Relaxed surfaces of Pt4Br5F11 (P1)

Miller indices refer to the conventional cell with roughly a = 5.5 Å, b = 10.7 Å, c = 5.8 Å, alpha = 91.5°, beta = 94.0°, gamma = 90.0°. A slab's termination, or an adsorbate's site, needn't be the most stable one. Unless it was free, the lattice is the bulk crystal's, which may come from another functional.

A (100) slab (10 Br, 22 F and 8 Pt atoms), relaxed in r2SCAN+rVV10 with the first 17 atoms held:
40
Lattice="5.9702 0 0 -0.541 10.5723 0 0 0 24.058" pbc="T T F"
Pt 0.271 6.703 9.748
Pt 3.276 8.969 9.725
Br 3.822 2.599 10
F 4.91 5.565 10.487
F 1.973 10.13 10.488
Br 5.046 10.335 10.581
Br 1.968 5.317 10.685
F 3.234 7.91 11.334
F 0.209 7.778 11.356
F 4.75 2.303 12.735
F 1.71 2.639 12.702
Br 2.668 10.231 13.332
F 0.248 0.138 13.427
Br 5.699 5.106 13.352
F 2.781 4.943 13.553
Pt 4.815 1.158 14.294
Pt 1.537 3.707 14.306
F 5.35 2.476 7.154
F 2.32 2.765 7.166
Br 3.272 10.411 7.735
F 0.837 0.296 7.804
Br 0.362 5.265 7.755
F 3.409 5.104 7.993
Pt 5.436 1.326 8.686
Pt 2.164 3.867 8.724
F 4.676 7.767 8.885
F 1.689 7.906 8.92
F 0.86 2.544 9.551
F 3.977 7.55 14.513
F 0.992 7.789 14.55
F 0.247 2.394 15.155
Pt 2.609 8.816 15.339
Pt 5.57 6.524 15.351
Br 3.207 2.432 15.586
F 4.288 5.341 16.095
F 1.359 10.023 16.106
Br 4.444 10.122 16.145
Br 1.351 5.187 16.261
F 5.482 7.588 16.953
F 2.55 7.781 16.951

A (100) slab (15 Br, 33 F and 12 Pt atoms), relaxed in r2SCAN+rVV10 with the first 24 atoms held:
60
Lattice="5.9702 0 0 -0.541 10.5723 0 0 0 29.6498" pbc="T T F"
F 3.234 7.91 11.334
F 0.209 7.778 11.356
F 4.75 2.303 12.735
F 1.71 2.639 12.702
Br 2.668 10.231 13.332
F 0.248 0.138 13.427
Br 5.699 5.106 13.352
F 2.781 4.943 13.553
Pt 4.815 1.158 14.294
Pt 1.537 3.707 14.306
F 4.051 7.594 14.477
F 1.065 7.733 14.511
F 0.243 2.393 15.15
Pt 5.614 6.532 15.34
Pt 2.649 8.798 15.316
Br 3.195 2.428 15.592
F 4.283 5.394 16.079
F 1.345 9.958 16.08
Br 4.419 10.164 16.173
Br 1.341 5.146 16.277
F 5.552 7.607 16.948
F 2.607 7.739 16.926
F 4.122 2.132 18.327
F 1.082 2.467 18.293
F 5.3 2.502 7.171
F 2.287 2.75 7.193
Br 3.243 10.415 7.736
F 0.805 0.32 7.787
Br 0.355 5.267 7.755
F 3.403 5.084 8.009
Pt 5.404 1.335 8.688
Pt 2.143 3.864 8.743
F 4.646 7.752 8.883
F 1.658 7.921 8.919
F 0.819 2.558 9.565
Pt 0.257 6.701 9.747
Pt 3.258 8.969 9.723
Br 3.787 2.582 10.023
F 4.918 5.551 10.505
F 1.97 10.13 10.509
Br 5.049 10.317 10.553
Br 1.97 5.344 10.687
Br 5.11 4.964 18.927
Br 2.087 10.018 18.905
F 5.095 10.563 19.006
F 2.187 4.757 19.128
Pt 4.212 0.971 19.867
Pt 0.923 3.55 19.884
F 3.33 7.34 20.126
F 0.345 7.647 20.163
F 5.58 2.251 20.728
Pt 4.952 6.345 20.949
Pt 1.99 8.643 20.937
Br 2.571 2.225 21.152
F 3.696 5.124 21.678
F 0.76 9.879 21.689
Br 3.854 9.928 21.714
Br 0.767 5.038 21.834
F 4.84 7.388 22.564
F 1.91 7.632 22.564
